Relaxed point defects in Ba2TaAlO6 (P63/mmc)

Each is one defect in a periodic cell, named by the atoms that it adds and removes. Nearby atoms may have rearranged, and its site needn't be the most stable one. Unless it was free, the lattice is the bulk crystal's, which may come from another functional.

One interstitial Cu atom (Al12Ba24CuO72Ta12, charge +1), loosely relaxed in r2SCAN:
121
Lattice="8.5425 4.932 0 0 9.864 0 0 0 18.6267" pbc="T T T"
Ta 2.813 1.633 1.199
Ta 0.016 6.567 1.2
Ta 5.688 6.611 1.198
Ba 5.684 3.295 2.106
O 1.4 0.816 2.274
O 2.848 3.298 2.264
O 4.264 5.75 2.264
O 1.431 5.75 2.27
O 7.113 5.751 2.26
O 5.687 8.244 2.273
O 4.271 10.694 2.26
O 7.102 10.697 2.266
O 8.524 13.162 2.265
Ba 2.839 8.223 2.69
Ba 8.535 8.226 2.69
Al 0.005 0.011 3.409
Al 2.835 4.939 3.41
Al 5.687 9.853 3.409
O 0.005 1.46 4.652
Ba 2.846 1.651 4.651
O 1.582 4.214 4.652
O 4.06 4.232 4.652
O 7.321 4.25 4.652
O 2.838 6.387 4.652
Ba 5.688 6.572 4.651
O 1.252 9.144 4.653
O 4.431 9.129 4.652
O 6.944 9.138 4.652
O 5.678 11.26 4.652
Ba 8.533 11.514 4.65
Cu 5.708 13.141 4.651
Al 0.004 0.012 5.895
Al 2.835 4.94 5.894
Al 5.687 9.853 5.895
Ba 2.839 8.223 6.612
Ba 8.536 8.225 6.612
O 1.4 0.816 7.031
O 2.848 3.297 7.04
O 1.432 5.75 7.034
O 4.264 5.749 7.04
O 7.113 5.751 7.045
O 5.688 8.244 7.031
O 4.271 10.693 7.045
O 7.103 10.696 7.038
O 8.524 13.161 7.039
Ba 5.683 3.296 7.198
Ta 2.813 1.633 8.107
Ta 0.016 6.566 8.106
Ta 5.687 6.612 8.107
O 1.41 2.466 9.315
Ba 2.838 4.938 9.334
Ba 8.536 4.938 9.335
O 1.421 7.399 9.315
O 4.264 7.411 9.315
O 7.109 7.41 9.316
O 2.832 9.868 9.316
Ba 5.687 9.867 9.335
O 8.541 9.866 9.314
O 4.258 2.468 9.351
O 5.688 4.944 9.351
O 7.116 12.332 9.351
Ta 2.84 8.225 10.542
Ta 8.535 8.224 10.542
Ta 5.688 3.293 10.602
O 1.425 4.119 11.6
O 4.252 4.121 11.62
O 7.121 4.121 11.626
O 2.84 6.571 11.599
O 8.534 6.57 11.599
O 1.405 9.052 11.596
O 4.272 9.053 11.601
O 7.102 9.054 11.595
O 5.687 11.502 11.625
Ba 2.834 1.645 12.013
Ba 5.688 6.588 12.013
Ba 8.541 11.509 12.014
Al 2.836 4.939 12.747
Al 8.538 4.939 12.748
Al 5.687 9.865 12.748
O 1.253 0.733 13.969
Ba 5.688 3.293 13.968
O 2.837 3.485 13.968
O 1.581 5.664 13.968
O 4.096 5.667 13.968
O 7.28 5.666 13.968
Ba 2.84 8.225 13.97
Ba 8.536 8.226 13.97
O 5.689 8.414 13.969
O 4.429 10.591 13.969
O 6.948 10.592 13.969
O 8.539 13.349 13.969
Al 2.837 4.939 15.189
Al 8.538 4.94 15.189
Al 5.688 9.865 15.189
Ba 2.834 1.646 15.925
Ba 0 6.577 15.925
Ba 5.688 6.589 15.925
O 1.426 4.12 16.337
O 4.252 4.122 16.316
O 7.12 4.121 16.31
O 2.841 6.571 16.338
O 8.533 6.571 16.337
O 1.404 9.053 16.341
O 4.272 9.053 16.336
O 7.101 9.055 16.341
O 5.687 11.502 16.311
Ta 5.688 3.293 17.333
Ta 2.841 8.225 17.392
Ta 8.536 8.225 17.393
O 1.408 2.467 18.62
O 4.257 2.468 18.583
Ba 2.839 4.938 18.6
O 5.688 4.945 18.582
Ba 8.535 4.937 18.599
O 1.421 7.399 18.619
O 4.264 7.411 18.619
O 7.108 7.411 18.617
O 2.832 9.868 18.617
Ba 5.687 9.869 18.599
O 8.541 9.868 18.619
O 7.115 12.333 18.583

One interstitial Cu atom (Al12Ba24CuO72Ta12, charge +3), loosely relaxed in r2SCAN:
121
Lattice="8.5425 4.932 0 0 9.864 0 0 0 18.6267" pbc="T T T"
O 1.419 2.466 0.013
O 0.003 4.925 0.016
O 1.431 7.397 0.015
O 4.268 7.402 0.013
O 7.122 7.402 0.016
O 2.845 9.857 0.016
Ta 2.825 1.63 1.197
Ta 0.025 6.561 1.191
Ta 5.695 6.601 1.196
Ba 5.7 13.147 2.05
O 2.864 3.296 2.281
O 1.434 5.747 2.292
O 4.272 5.735 2.282
O 7.114 5.726 2.27
O 5.697 8.231 2.297
O 1.414 10.677 2.298
O 4.292 10.702 2.27
O 7.105 10.698 2.278
O 8.524 13.158 2.277
Ba 2.851 8.224 2.646
Ba 8.54 8.213 2.646
Al 2.833 4.941 3.373
Al 5.714 9.876 3.375
Al 8.541 14.774 3.375
Cu 5.633 3.325 4.657
O 1.63 4.189 4.656
O 4.076 4.221 4.656
O 8.466 6.316 4.656
O 2.878 6.359 4.656
Ba 0.027 6.561 4.656
Ba 5.706 6.631 4.656
O 1.211 9.117 4.656
O 4.457 9.239 4.656
O 6.947 9.187 4.656
O 5.697 11.359 4.655
Ba 2.803 11.471 4.656
O 7.253 14.039 4.656
Al 2.833 4.94 5.939
Al 5.714 9.876 5.936
Al 8.54 14.774 5.937
Ba 2.852 8.224 6.666
Ba 8.54 8.214 6.666
O 2.865 3.296 7.031
O 1.434 5.748 7.02
O 4.272 5.735 7.03
O 7.114 5.727 7.041
O 5.697 8.232 7.014
O 1.413 10.677 7.014
O 4.292 10.702 7.041
O 7.105 10.699 7.033
O 8.525 13.158 7.035
Ba 5.7 13.148 7.256
Ta 2.825 1.63 8.114
Ta 0.025 6.561 8.12
Ta 5.694 6.601 8.114
Ba 0.008 0.006 9.34
O 1.419 2.466 9.298
O 4.268 2.465 9.346
O 0.003 4.926 9.295
Ba 2.841 4.936 9.34
O 5.694 4.934 9.347
O 1.43 7.397 9.295
O 4.269 7.402 9.298
O 7.122 7.402 9.295
O 2.845 9.858 9.295
Ba 5.693 9.853 9.339
O 7.124 12.326 9.348
Ta 0 3.287 10.542
Ta 2.848 8.22 10.543
Ta 5.695 3.287 10.62
O 0.001 1.634 11.591
O 1.431 4.113 11.593
O 4.257 4.117 11.62
O 2.848 6.567 11.592
O 1.414 9.047 11.585
O 4.28 9.045 11.593
O 7.108 9.047 11.585
O 5.695 11.493 11.625
O 7.131 13.979 11.626
Ba 0.007 6.571 11.99
Ba 5.697 6.58 11.988
Ba 2.844 11.502 11.988
Al 0.002 0.004 12.734
Al 2.84 4.935 12.735
Al 5.692 9.859 12.735
Ba 5.689 3.289 13.965
O 2.85 3.487 13.968
O 1.595 5.655 13.967
O 4.099 5.652 13.968
O 7.298 5.659 13.968
Ba 2.841 8.222 13.969
Ba 8.537 8.222 13.969
O 0.015 8.42 13.968
O 5.703 8.414 13.968
O 1.259 10.581 13.968
O 4.444 10.579 13.968
O 6.953 10.572 13.968
Al 0.003 0.004 15.201
Al 2.84 4.936 15.201
Al 5.693 9.858 15.201
Ba 0.009 6.57 15.946
Ba 5.698 6.583 15.948
Ba 2.843 11.502 15.948
O 0.001 1.633 16.345
O 1.432 4.113 16.344
O 4.257 4.117 16.315
O 2.849 6.566 16.345
O 4.28 9.045 16.344
O 5.695 11.493 16.31
O 7.131 13.979 16.309
O 1.413 9.047 16.351
O 7.109 9.047 16.351
Ta 5.695 3.287 17.317
Ta 0 3.286 17.394
Ta 2.848 8.22 17.393
Ba 0.009 0.006 18.598
O 4.267 2.464 18.589
Ba 2.84 4.936 18.597
O 5.694 4.935 18.589
Ba 5.694 9.852 18.598
O 7.124 12.326 18.588

One interstitial Cu atom (Al12Ba24CuO72Ta12, charge -1), loosely relaxed in r2SCAN:
121
Lattice="8.5425 4.932 0 0 9.864 0 0 0 18.6267" pbc="T T T"
O 1.427 2.42 0.014
O 5.709 4.841 0.018
O 0.004 4.876 0.015
Ba 2.853 4.888 0.004
O 1.471 7.349 0.032
Ba 0.002 9.83 0.005
O 2.862 9.811 0.017
Cu 5.769 11.885 1.005
Ta 0.046 6.542 1.199
Ta 5.7 6.496 1.225
Ta 2.823 11.466 1.217
O 2.853 3.273 2.318
O 1.414 5.714 2.305
O 4.232 5.716 2.327
O 7.13 5.719 2.323
O 5.685 8.195 2.286
O 1.402 10.655 2.308
O 4.3 10.666 2.283
O 7.032 10.689 2.27
O 8.523 13.146 2.311
Ba 2.849 8.201 2.683
Ba 8.528 8.202 2.681
Ba 5.68 3.472 3.067
Al 5.684 9.862 3.423
Al 2.811 4.928 3.454
Al 0.026 9.856 3.45
O 6.945 9.151 4.647
O 0.001 1.459 4.668
Ba 2.828 1.64 4.681
O 1.567 4.208 4.674
O 4.068 4.226 4.745
O 7.301 4.224 4.745
O 2.82 6.392 4.669
Ba 5.681 6.646 4.69
O 1.263 9.138 4.671
O 4.431 9.145 4.657
O 5.679 11.328 4.701
Ba 8.533 11.509 4.668
Al 0.013 0.014 5.923
Al 2.823 4.948 5.927
Al 5.691 9.879 5.901
Ba 2.841 8.229 6.645
Ba 8.536 8.226 6.646
Ba 5.685 3.295 6.746
O 1.398 0.815 7.032
O 2.826 3.311 7.048
O 1.43 5.749 7.04
O 4.242 5.765 7.042
O 7.128 5.764 7.05
O 0.003 8.24 7.044
O 5.69 8.247 7.025
O 4.274 10.68 7.043
O 7.101 10.681 7.03
Ta 2.843 1.641 8.115
Ta 0.004 6.574 8.116
Ta 5.695 6.582 8.119
O 1.421 2.459 9.32
O 0.001 4.929 9.319
Ba 2.844 4.931 9.328
O 5.693 4.926 9.313
Ba 8.54 4.931 9.326
O 1.424 7.391 9.322
O 4.271 7.401 9.321
O 7.115 7.4 9.325
O 2.843 9.861 9.321
Ba 5.693 9.858 9.32
O 4.272 12.325 9.312
O 7.113 12.326 9.31
Ta 2.843 8.217 10.533
Ta 8.541 8.216 10.532
Ta 5.691 13.148 10.529
O 0.009 1.617 11.604
O 1.446 4.107 11.604
O 4.262 4.104 11.591
O 2.852 6.549 11.604
O 1.413 9.039 11.596
O 4.291 9.04 11.604
O 7.112 9.04 11.595
O 5.701 11.48 11.599
O 7.139 13.969 11.6
Ba 0.008 6.562 12
Ba 5.698 6.564 11.987
Ba 2.848 11.493 11.997
Al 2.846 4.918 12.732
Al 5.695 9.847 12.722
Al 0.002 9.85 12.731
O 7.293 5.65 13.95
Ba 5.706 13.128 13.937
Ba 0.015 3.263 13.967
O 2.859 3.457 13.96
O 1.587 5.633 13.961
O 4.109 5.637 13.955
Ba 2.848 8.19 13.967
O 0.004 8.392 13.96
O 5.702 8.389 13.95
O 1.27 10.561 13.964
O 4.439 10.57 13.957
O 6.958 10.565 13.958
Al 2.84 4.912 15.187
Al -0.001 9.849 15.185
Al 5.692 9.84 15.17
Ba 0.003 6.536 15.92
Ba 5.695 6.551 15.9
Ba 2.849 11.47 15.929
O 0.027 1.579 16.324
O 1.465 4.074 16.331
O 4.274 4.103 16.302
O 7.128 4.121 16.277
O 2.842 6.51 16.322
O 4.284 9 16.308
O 7.134 8.99 16.323
O 5.703 11.446 16.317
O 1.405 8.998 16.351
Ta 5.697 3.293 17.321
Ta 0.026 3.241 17.415
Ta 2.817 8.17 17.41
O 4.198 2.439 18.539
Ba 5.695 9.556 18.488
O 7.277 12.318 18.469
O 4.286 7.305 18.605
O 7.131 7.311 18.619

One interstitial Cu atom (Al12Ba24CuO72Ta12, atomic moments summing to 0.8 μB), loosely relaxed in r2SCAN:
121
Lattice="8.5425 4.932 0 0 9.864 0 0 0 18.6267" pbc="T T T"
O 1.429 2.42 0.013
O 5.708 4.838 0.022
O 0.003 4.871 0.019
Ba 2.856 4.887 0.002
O 1.473 7.348 0.035
Ba 0.003 9.831 0.003
O 2.862 9.81 0.019
Cu 5.782 11.888 1.004
Ta 0.047 6.543 1.201
Ta 5.699 6.498 1.228
Ta 2.825 11.467 1.221
O 2.854 3.268 2.316
O 1.416 5.711 2.307
O 4.24 5.714 2.327
O 7.13 5.715 2.324
O 5.686 8.188 2.285
O 1.407 10.656 2.307
O 4.296 10.662 2.29
O 7.032 10.693 2.268
O 8.524 13.14 2.31
Ba 2.85 8.198 2.683
Ba 8.525 8.203 2.681
Ba 5.678 3.469 3.076
Al 5.683 9.863 3.428
Al 2.812 4.927 3.458
Al 0.027 9.857 3.454
O 0.005 1.457 4.673
Ba 2.833 1.64 4.674
O 1.569 4.206 4.678
O 7.305 4.22 4.749
O 2.823 6.39 4.674
Ba 5.687 6.64 4.686
O 1.265 9.139 4.676
O 4.433 9.141 4.664
O 6.945 9.15 4.653
O 5.681 11.324 4.706
Ba 8.535 11.508 4.662
O 4.07 4.223 4.751
Al 0.014 0.014 5.921
Al 2.823 4.947 5.925
Al 5.691 9.877 5.9
Ba 2.841 8.225 6.638
Ba 8.537 8.225 6.636
Ba 5.689 3.294 6.73
O 1.406 0.815 7.04
O 1.433 5.747 7.045
O 5.694 8.239 7.035
O 4.274 10.679 7.049
O 7.109 10.68 7.038
O 2.83 3.302 7.057
O 4.251 5.765 7.051
O 7.13 5.762 7.057
O 0.008 8.233 7.054
Ta 2.839 1.642 8.109
Ta 0.002 6.574 8.108
Ta 5.692 6.583 8.111
Ba 0 -0.001 9.325
O 1.42 2.459 9.321
O 0 4.929 9.318
Ba 2.843 4.931 9.326
O 5.693 4.925 9.311
O 1.423 7.391 9.321
O 4.272 7.4 9.322
O 7.114 7.398 9.324
O 2.843 9.861 9.32
Ba 5.694 9.858 9.318
O 4.273 12.327 9.31
O 7.112 12.328 9.308
Ta 0 3.282 10.538
Ta 2.846 8.215 10.538
Ta 5.695 13.146 10.535
O 0.005 1.625 11.594
O 1.437 4.107 11.596
O 4.261 4.106 11.585
O 2.848 6.557 11.595
O 1.412 9.04 11.59
O 4.282 9.041 11.594
O 7.109 9.041 11.588
O 5.696 11.487 11.589
O 7.131 13.969 11.59
Ba 0.004 6.562 12.004
Ba 5.696 6.566 11.996
Ba 2.846 11.495 12.006
Al 2.846 4.917 12.733
Al 5.695 9.847 12.724
Al 0.003 9.85 12.732
O 4.105 5.641 13.949
O 7.292 5.65 13.943
O 5.698 8.392 13.947
Ba 5.698 13.132 13.941
Ba 0.008 3.264 13.975
O 2.853 3.459 13.955
O 1.586 5.634 13.955
Ba 2.846 8.196 13.974
O 0 8.393 13.955
O 1.268 10.563 13.961
O 4.438 10.572 13.951
O 6.955 10.569 13.953
Al 2.839 4.913 15.184
Al 5.69 9.843 15.167
Al 8.54 14.782 15.182
Ba 0.001 6.535 15.927
Ba 5.698 6.553 15.902
Ba 2.852 11.47 15.934
O 0.025 1.584 16.324
O 1.458 4.074 16.33
O 4.274 4.104 16.3
O 7.12 4.122 16.274
O 2.84 6.516 16.32
O 1.403 8.998 16.348
O 4.277 8.999 16.309
O 7.131 8.993 16.322
O 5.701 11.455 16.316
Ta 5.701 3.293 17.317
Ta 0.027 3.242 17.41
Ta 2.817 8.169 17.407
O 4.205 2.439 18.548
Ba 5.692 9.563 18.489
O 7.283 12.321 18.466
O 4.286 7.306 18.605
O 7.131 7.311 18.622

One interstitial Cu atom (Al12Ba24CuO72Ta12, charge +2, atomic moments summing to 0.9 μB), loosely relaxed in r2SCAN:
121
Lattice="8.5425 4.932 0 0 9.864 0 0 0 18.6267" pbc="T T T"
O 1.411 2.468 0.009
O 0 4.932 0.009
O 1.424 7.399 0.01
O 4.264 7.409 0.009
O 7.113 7.409 0.01
O 2.836 9.865 0.009
Ta 2.814 1.634 1.196
Ta 0.02 6.565 1.19
Ta 5.687 6.611 1.195
Ba 5.693 3.291 2.056
O 1.398 0.815 2.287
O 2.858 3.3 2.277
O 1.435 5.748 2.282
O 4.267 5.741 2.279
O 7.106 5.735 2.269
O 5.688 8.246 2.286
O 4.282 10.708 2.269
O 7.098 10.704 2.274
O 8.516 13.162 2.273
Ba 2.842 8.228 2.669
Ba 8.535 8.22 2.669
Al 2.831 4.945 3.385
Al 5.701 9.88 3.388
Al 8.525 14.782 3.388
Ba 2.781 1.606 4.653
Cu 5.631 3.312 4.654
O 1.622 4.191 4.652
O 4.079 4.222 4.652
O 8.477 6.339 4.653
O 2.871 6.37 4.652
Ba 0.033 6.559 4.653
Ba 5.696 6.647 4.653
O 1.205 9.121 4.652
O 4.444 9.217 4.652
O 6.944 9.184 4.652
O 5.702 11.349 4.653
O 7.248 14.042 4.652
Al 2.831 4.945 5.92
Al 5.701 9.88 5.918
Al 8.525 14.782 5.918
Ba 2.842 8.228 6.636
Ba 8.534 8.221 6.636
O 1.398 0.815 7.018
O 2.859 3.3 7.028
O 1.435 5.748 7.023
O 4.267 5.741 7.026
O 7.106 5.734 7.036
O 5.688 8.246 7.018
O 4.282 10.708 7.036
O 7.098 10.704 7.031
O 8.516 13.162 7.033
Ba 5.693 3.29 7.249
Ta 2.814 1.634 8.11
Ta 0.02 6.564 8.116
Ta 5.687 6.611 8.111
O 1.411 2.468 9.297
O 4.256 2.466 9.35
O 0 4.932 9.297
Ba 2.841 4.936 9.336
O 5.688 4.946 9.349
Ba 8.538 4.938 9.337
O 1.424 7.399 9.297
O 4.264 7.409 9.298
O 7.113 7.409 9.297
O 2.836 9.865 9.297
Ba 5.688 9.866 9.336
O 7.122 12.328 9.351
Ta 2.843 8.225 10.544
Ta 8.537 8.223 10.544
Ta 5.688 3.292 10.616
O 1.425 4.118 11.591
O 4.253 4.121 11.62
O 7.123 4.12 11.624
O 2.842 6.572 11.59
O 8.536 6.571 11.591
O 1.408 9.051 11.586
O 4.273 9.051 11.592
O 7.104 9.052 11.586
O 5.689 11.5 11.623
Ba 2.836 1.644 12.016
Ba 0 6.577 12.016
Ba 5.689 6.587 12.016
Al 2.838 4.938 12.749
Al 8.539 4.938 12.749
Al 5.689 9.864 12.749
O 1.255 0.732 13.968
Ba 5.69 3.292 13.966
O 2.836 3.484 13.968
O 1.582 5.663 13.968
O 4.096 5.668 13.968
O 7.283 5.667 13.968
Ba 2.842 8.224 13.968
Ba 8.538 8.224 13.968
O 0 8.416 13.968
O 5.69 8.413 13.968
O 4.43 10.589 13.968
O 6.95 10.59 13.968
Al 2.838 4.939 15.186
Al 8.54 4.939 15.186
Al 5.689 9.865 15.186
Ba 2.836 1.644 15.92
Ba 0.001 6.577 15.919
Ba 5.689 6.588 15.92
O 1.425 4.119 16.344
O 4.253 4.122 16.315
O 7.122 4.121 16.311
O 2.842 6.572 16.346
O 8.536 6.571 16.346
O 1.408 9.051 16.35
O 4.273 9.052 16.344
O 5.689 11.501 16.312
O 7.104 9.052 16.35
Ta 5.689 3.293 17.319
Ta 2.843 8.225 17.39
Ta 8.538 8.223 17.391
O 4.256 2.466 18.583
Ba 2.841 4.937 18.597
O 5.688 4.946 18.584
Ba 8.538 4.938 18.597
Ba 5.688 9.866 18.597
O 7.122 12.329 18.582
